Relaxed point defects in Sr5Sb2O2 (Ima2)

Each is one defect in a periodic cell, named by the atoms that it adds and removes. Nearby atoms may have rearranged, and its site needn't be the most stable one. Unless it was free, the lattice is the bulk crystal's, which may come from another functional.

One interstitial H atom (HO4Sb4Sr10, net moment 0.9 μB), relaxed in r2SCAN+rVV10 with the lattice free:
19
Lattice="0 -0.0125 6.924 0 6.993 -0.0127 -11.0908 -10.4581 -17.2909" pbc="T T T"
Sr -11.056 -8.741 -16.324
Sr -11.064 -8.744 -12.865
Sb -8.696 -3.509 -11.163
O -10.783 -6.999 -11.135
Sr -8.228 -6.96 -11.125
O -5.538 -2.832 -8.092
Sb -8.692 -7.001 -7.681
Sr -7.765 -3.635 -7.645
Sr -5.538 -0.619 -7.194
O -5.538 -0.704 -4.662
Sr -2.847 0.02 -4.214
H -5.538 0.182 -4.227
Sr -5.538 -2.965 -3.592
Sb -2.383 -0.021 -0.77
Sr -3.311 3.345 -0.734
Sr -0.011 5.217 0.958
O -0.292 -0.031 2.7
Sb -2.38 3.459 2.672
Sr -0.019 5.207 4.423
